Relaxed structures from a DFT study of the fcc Ir(111) / 15 atomic planes of Ta-terminated rock-salt TaN(111) / fcc Ir(111) junction

They can include metastable forms and reference structures, such as a clean host or a free molecule. Learned potentials proposed many of the starting structures, and made any amorphous part.

The stack (Ir40N21Ta24), relaxed in r2SCAN under constraints:
85
Lattice="5.4199 0 0 -2.71 4.6938 0 0 0 53" pbc="T T F"
Ir 0 1.565 6.5
Ir 2.71 1.565 6.5
Ir -1.355 3.912 6.5
Ir 1.355 3.912 6.5
Ir 1.355 0.782 8.724
Ir 4.065 0.782 8.724
Ir 0 3.129 8.724
Ir 2.71 3.129 8.724
Ir 5.409 0 10.921
Ir 1.361 2.335 10.923
Ir -1.349 2.356 10.921
Ir 0 4.693 10.927
Ir 2.753 1.57 13.141
Ir -1.376 3.944 13.143
Ir 1.338 3.88 13.139
Ir 0.003 1.562 13.153
Ir 4.115 0.712 15.432
Ir 1.389 0.845 15.405
Ir -0.08 3.119 15.386
Ir 2.707 3.131 15.515
Ta 0.933 3.147 17.645
Ta 3.507 1.599 17.654
Ta -1.897 4.647 17.653
N -0.041 1.604 18.736
N -0.085 4.688 18.932
N 2.715 3.062 19.074
Ta 4.54 0.06 20.064
Ta 1.601 1.562 20.251
Ta -0.835 2.994 20.251
N 3.5 1.473 21.343
N 0.922 3.329 21.498
N -1.832 4.539 21.469
Ta -0.042 1.587 22.563
Ta 2.656 2.964 22.726
Ta 2.645 0.152 22.821
N -0.932 3.135 23.863
N 1.834 4.653 23.95
N 1.525 1.674 24.076
Ta 3.494 1.587 25.077
Ta 0.665 3.259 25.326
Ta -1.765 4.673 25.267
N -0.118 1.497 26.446
N 2.601 3.19 26.409
N 2.639 0.313 26.612
Ta -0.935 3.245 27.596
Ta 1.635 1.881 27.814
Ta 4.38 0.008 27.85
N 0.869 0.118 28.832
N 3.465 1.69 29.019
N 0.543 3.329 29.179
Ta 2.491 3.391 30.174
Ta -0.126 1.567 30.259
Ta 2.338 0.215 30.385
N -1.169 3.129 31.513
N 4.265 0.162 31.561
N 1.554 1.977 31.582
Ta 0.77 0.204 32.712
Ta 3.257 1.638 32.855
Ta 0.557 3.449 32.872
N 2.458 3.366 33.917
N -0.273 1.726 34.052
N 2.338 0.195 34.274
Ta 4.216 0.136 35.321
Ta 1.514 1.836 35.333
Ta -1.274 3.274 35.349
Ir 2.417 3.361 37.473
Ir 1.036 0.949 37.6
Ir 3.74 1.084 37.569
Ir -0.201 3.379 37.568
Ir 2.424 0.24 39.834
Ir 5.093 0.23 39.841
Ir 1.084 2.552 39.846
Ir 3.795 2.618 39.846
Ir -0.289 1.8 42.059
Ir 2.433 1.8 42.064
Ir 1.061 4.137 42.064
Ir -1.648 4.159 42.063
Ir 1.066 1.018 44.262
Ir 3.776 1.018 44.262
Ir -0.289 3.365 44.262
Ir 2.421 3.365 44.262
Ir 2.421 0.236 46.486
Ir 5.131 0.236 46.486
Ir 1.066 2.583 46.486
Ir 3.776 2.583 46.486

The stack (Ir40N21Ta24), relaxed in r2SCAN under constraints:
85
Lattice="5.4199 0 0 -2.71 4.6938 0 0 0 53" pbc="T T F"
Ir 0 1.565 6.5
Ir 2.71 1.565 6.5
Ir -1.355 3.912 6.5
Ir 1.355 3.912 6.5
Ir 1.355 0.782 8.724
Ir 4.065 0.782 8.724
Ir 0 3.129 8.724
Ir 2.71 3.129 8.724
Ir 2.71 0 10.927
Ir 5.408 0 10.921
Ir 1.36 2.335 10.924
Ir -1.349 2.356 10.922
Ir 2.749 1.569 13.144
Ir -1.373 3.944 13.138
Ir 1.338 3.876 13.143
Ir -0.004 1.563 13.155
Ir 4.103 0.72 15.417
Ir 1.385 0.855 15.389
Ir -0.087 3.119 15.42
Ir 2.711 3.129 15.514
Ta 0.976 3.194 17.648
Ta -1.818 4.636 17.637
Ta 3.617 1.653 17.673
N 0.086 1.58 18.72
N 2.692 0.069 18.923
N 2.637 3.144 19.084
Ta -0.868 3.066 20.077
Ta 4.561 0.194 20.169
Ta 1.642 1.611 20.293
N 0.808 3.385 21.426
N -1.824 4.53 21.426
N 3.565 1.597 21.463
Ta 0.087 1.604 22.62
Ta 2.561 3.062 22.676
Ta 2.536 0.132 22.832
N 4.483 0.064 23.804
N -0.983 3.093 23.946
N 1.662 1.793 24.142
Ta 0.797 0.093 25.116
Ta 3.529 1.488 25.225
Ta 0.79 3.408 25.312
N -0.146 1.704 26.445
N 2.728 3.19 26.413
N 2.378 0.24 26.62
Ta 4.314 0.047 27.643
Ta 1.515 1.936 27.777
Ta -1.005 3.285 27.879
N 3.399 1.645 28.839
N 0.747 0.277 29.03
N 0.768 3.524 29.212
Ta -0.268 1.899 30.192
Ta 2.675 3.285 30.245
Ta 2.603 0.429 30.407
N 4.553 0.245 31.502
N 1.483 2.007 31.585
N -1.081 3.469 31.589
Ta 3.397 1.791 32.728
Ta 0.67 3.645 32.821
Ta 0.841 0.386 32.922
N 2.568 3.434 33.913
N -0.194 1.972 34.081
N 2.587 0.451 34.276
Ta 4.419 0.337 35.346
Ta 1.641 2.05 35.348
Ta -1.105 3.558 35.328
Ir 2.6 3.49 37.479
Ir 1.217 1.057 37.567
Ir 3.916 1.202 37.613
Ir -0.035 3.489 37.574
Ir 2.604 0.351 39.841
Ir -1.447 2.738 39.848
Ir -0.143 0.354 39.853
Ir 1.27 2.669 39.851
Ir -0.106 1.92 42.065
Ir 2.615 1.918 42.07
Ir -1.466 4.277 42.072
Ir 1.244 4.256 42.07
Ir 1.249 1.137 44.269
Ir 3.958 1.137 44.269
Ir -0.106 3.484 44.269
Ir 2.604 3.484 44.269
Ir -0.106 0.355 46.492
Ir 2.604 0.355 46.492
Ir -1.461 2.702 46.492
Ir 1.249 2.702 46.492

The stack (Ir40N21Ta24), relaxed in r2SCAN under constraints:
85
Lattice="5.4199 0 0 -2.71 4.6938 0 0 0 53" pbc="T T F"
Ir 0 1.565 6.5
Ir 2.71 1.565 6.5
Ir -1.355 3.912 6.5
Ir 1.355 3.912 6.5
Ir 1.355 0.782 8.724
Ir 4.065 0.782 8.724
Ir 0 3.129 8.724
Ir 2.71 3.129 8.724
Ir 2.716 0.01 10.922
Ir -1.355 2.347 10.926
Ir 1.345 2.348 10.921
Ir -2.704 4.683 10.92
Ir -0.018 1.528 13.142
Ir 2.692 1.599 13.149
Ir -1.311 3.914 13.143
Ir 1.356 3.909 13.14
Ir 3.984 0.768 15.402
Ir 0.049 3.056 15.428
Ir 2.742 3.196 15.399
Ir 1.35 0.778 15.514
Ta 2.197 2.308 17.646
Ta -0.387 0.802 17.654
Ta -0.485 3.978 17.656
N 4.019 2.349 18.742
N 1.362 3.964 18.922
N 1.396 0.744 19.075
Ta 0.353 2.345 20.075
Ta 3.219 3.779 20.224
Ta 3.24 0.93 20.265
N -0.366 3.946 21.368
N -0.299 0.71 21.463
N 2.063 2.434 21.485
Ta 4.046 2.353 22.558
Ta 1.525 0.763 22.743
Ta 1.249 4.054 22.809
N -2.251 3.925 23.833
N 0.47 2.321 23.946
N 3.221 1.074 24.103
Ta -0.426 4.038 25.081
Ta -0.41 0.742 25.267
Ta 2.275 2.635 25.325
N 1.381 0.931 26.424
N -1.228 2.422 26.453
N 1.135 4.15 26.602
Ta 3.094 4.022 27.604
Ta 2.989 1.101 27.82
Ta 0.538 2.493 27.848
N -0.513 0.896 28.833
N -0.469 4.107 29.017
N 2.292 2.781 29.178
Ta 1.279 1.111 30.157
Ta -1.273 2.47 30.274
Ta 1.373 4.361 30.384
N -2.108 4.154 31.488
N 2.952 1.222 31.613
N 0.431 2.684 31.557
Ta -0.538 1.023 32.709
Ta 2.134 2.86 32.84
Ta -0.388 4.293 32.901
N -1.375 2.657 33.898
N 1.289 1.186 34.083
N 1.362 4.386 34.265
Ta 3.129 1.275 35.335
Ta 0.375 2.794 35.316
Ta -2.227 4.25 35.345
Ir -1.341 2.715 37.47
Ir 2.684 0.294 37.559
Ir -0.016 0.431 37.609
Ir 1.448 2.696 37.561
Ir 1.367 1.146 39.844
Ir 4.034 1.15 39.84
Ir 0.028 3.457 39.846
Ir 2.736 3.524 39.839
Ir 0.005 1.919 42.064
Ir 2.713 1.939 42.065
Ir -1.335 4.276 42.063
Ir 1.365 4.277 42.059
Ir 0.009 0.365 44.261
Ir 2.719 0.365 44.261
Ir -1.346 2.712 44.261
Ir 1.364 2.712 44.261
Ir 1.364 1.147 46.485
Ir 4.074 1.147 46.485
Ir 0.009 3.494 46.485
Ir 2.719 3.494 46.485

The stack (Ir40N21Ta24), relaxed in r2SCAN under constraints:
85
Lattice="5.4199 0 0 -2.71 4.6938 0 0 0 53" pbc="T T F"
Ir 0 1.565 6.5
Ir 2.71 1.565 6.5
Ir -1.355 3.912 6.5
Ir 1.355 3.912 6.5
Ir 1.355 0.782 8.724
Ir 4.065 0.782 8.724
Ir 0 3.129 8.724
Ir 2.71 3.129 8.724
Ir 0.005 0.006 10.917
Ir 1.356 2.345 10.917
Ir 4.058 2.348 10.918
Ir 0.004 4.686 10.919
Ir 2.676 1.529 13.145
Ir -0.017 1.607 13.136
Ir 1.407 3.901 13.14
Ir -1.352 3.914 13.152
Ir 0.051 0.068 15.449
Ir 3.993 2.349 15.389
Ir 0.034 4.633 15.428
Ir 1.351 2.345 15.537
Ta 2.148 0.818 17.667
Ta -0.441 2.331 17.652
Ta 2.125 3.89 17.652
N -1.435 3.864 18.736
N 3.963 0.81 18.929
N 1.369 2.39 19.081
Ta 0.441 0.709 20.079
Ta 0.241 3.911 20.205
Ta 3.211 2.484 20.28
N 2.206 0.863 21.39
N 2.073 4.021 21.444
N -0.293 2.249 21.496
Ta -1.391 3.892 22.583
Ta 3.954 0.939 22.768
Ta 1.519 2.349 22.796
N 0.417 3.932 23.813
N 0.414 0.813 23.954
N 3.357 2.555 24.136
Ta 2.352 0.876 25.101
Ta -0.232 2.535 25.334
Ta 2.16 3.971 25.253
N -1.383 4.101 26.421
N 4.182 0.894 26.472
N 1.667 2.325 26.615
Ta 0.53 3.92 27.637
Ta 3.538 2.428 27.809
Ta 0.57 0.934 27.872
N 2.359 3.935 28.841
N 2.499 0.923 29.045
N -0.093 2.574 29.213
Ta 4.434 0.866 30.214
Ta -1.266 4.087 30.244
Ta 1.732 2.611 30.405
N 0.594 4.203 31.524
N 0.75 0.955 31.587
N 3.662 2.432 31.59
Ta 2.511 3.98 32.743
Ta 2.526 1.104 32.879
Ta 0.03 2.553 32.864
N 4.424 0.953 33.937
N -1.06 4.113 34.068
N 1.725 2.608 34.295
Ta 0.74 1.012 35.349
Ta 3.559 2.515 35.362
Ta 0.79 4.2 35.363
Ir 4.417 0.981 37.482
Ir 1.783 0.981 37.587
Ir 0.318 3.249 37.58
Ir 3.022 3.389 37.606
Ir 0.367 0.245 39.871
Ir 3.096 0.156 39.872
Ir -1.05 2.536 39.873
Ir 1.709 2.541 39.86
Ir 1.715 0.978 42.094
Ir 4.417 0.98 42.096
Ir 0.349 3.317 42.094
Ir 3.056 3.332 42.094
Ir 0.351 1.76 44.288
Ir 3.061 1.76 44.288
Ir -1.004 4.107 44.288
Ir 1.706 4.107 44.288
Ir 0.351 0.196 46.512
Ir 3.061 0.196 46.512
Ir -1.004 2.543 46.512
Ir 1.706 2.543 46.512

One of the parted halves (Ir20N21Ta24), relaxed in r2SCAN with the first 8 atoms held:
65
Lattice="5.4199 0 0 -2.71 4.6938 0 0 0 53" pbc="T T F"
Ir 0 1.565 6.5
Ir 2.71 1.565 6.5
Ir -1.355 3.912 6.5
Ir 1.355 3.912 6.5
Ir 1.355 0.782 8.724
Ir 4.065 0.782 8.724
Ir 0 3.129 8.724
Ir 2.71 3.129 8.724
Ir 1.361 2.334 10.923
Ir -1.348 2.355 10.922
Ir 0.001 4.693 10.927
Ir 2.699 4.693 10.921
Ir 2.75 1.567 13.143
Ir -1.372 3.941 13.137
Ir 1.339 3.874 13.143
Ir -0.002 1.561 13.154
Ir 4.105 0.718 15.416
Ir 1.387 0.853 15.389
Ir -0.084 3.117 15.419
Ir 2.713 3.127 15.514
Ta 0.978 3.19 17.648
Ta -1.816 4.634 17.636
Ta 3.62 1.651 17.672
N 0.093 1.574 18.726
N 2.691 0.068 18.924
N 2.641 3.146 19.084
Ta -0.867 3.063 20.074
Ta 4.555 0.193 20.171
Ta 1.649 1.619 20.305
N 0.801 3.391 21.431
N -1.816 4.539 21.411
N 3.567 1.601 21.471
Ta 0.088 1.607 22.62
Ta 2.571 3.095 22.665
Ta 2.532 0.135 22.835
N 4.478 0.08 23.815
N -0.976 3.09 23.946
N 1.673 1.816 24.125
Ta 0.816 0.103 25.1
Ta 3.522 1.502 25.233
Ta 0.794 3.414 25.314
N -0.132 1.707 26.436
N 2.726 3.197 26.418
N 2.376 0.252 26.618
Ta 4.319 0.059 27.63
Ta 1.518 1.928 27.802
Ta -0.974 3.286 27.856
N 3.432 1.67 28.814
N 0.739 0.262 29.024
N 0.743 3.566 29.208
Ta -0.264 1.929 30.208
Ta 2.643 3.298 30.224
Ta 2.581 0.508 30.38
N 4.481 0.236 31.421
N 1.453 2.02 31.643
N -1.104 3.572 31.605
Ta 3.394 1.834 32.726
Ta 0.664 3.708 32.882
Ta 0.59 0.444 32.964
N -0.254 2.138 34.028
N 2.535 3.387 33.956
N 2.342 0.534 34.158
Ta 4.231 0.477 35.155
Ta 1.483 2.116 35.302
Ta -1.23 3.623 35.288

One of the parted halves (Ir20), relaxed in r2SCAN with the first 8 atoms held:
20
Lattice="5.4199 0 0 -2.71 4.6938 0 0 0 53" pbc="T T F"
Ir 1.249 1.137 44.269
Ir 3.958 1.137 44.269
Ir -0.106 3.484 44.269
Ir 2.604 3.484 44.269
Ir -0.106 0.355 46.492
Ir 2.604 0.355 46.492
Ir -1.461 2.702 46.492
Ir 1.249 2.702 46.492
Ir 1.255 1.146 37.657
Ir 3.965 1.145 37.657
Ir -0.101 3.492 37.658
Ir 2.609 3.492 37.657
Ir -0.105 0.36 39.833
Ir 2.605 0.36 39.834
Ir -1.459 2.707 39.834
Ir 1.251 2.707 39.834
Ir -0.105 1.922 42.056
Ir 2.605 1.923 42.056
Ir -1.46 4.269 42.055
Ir 1.25 4.269 42.056
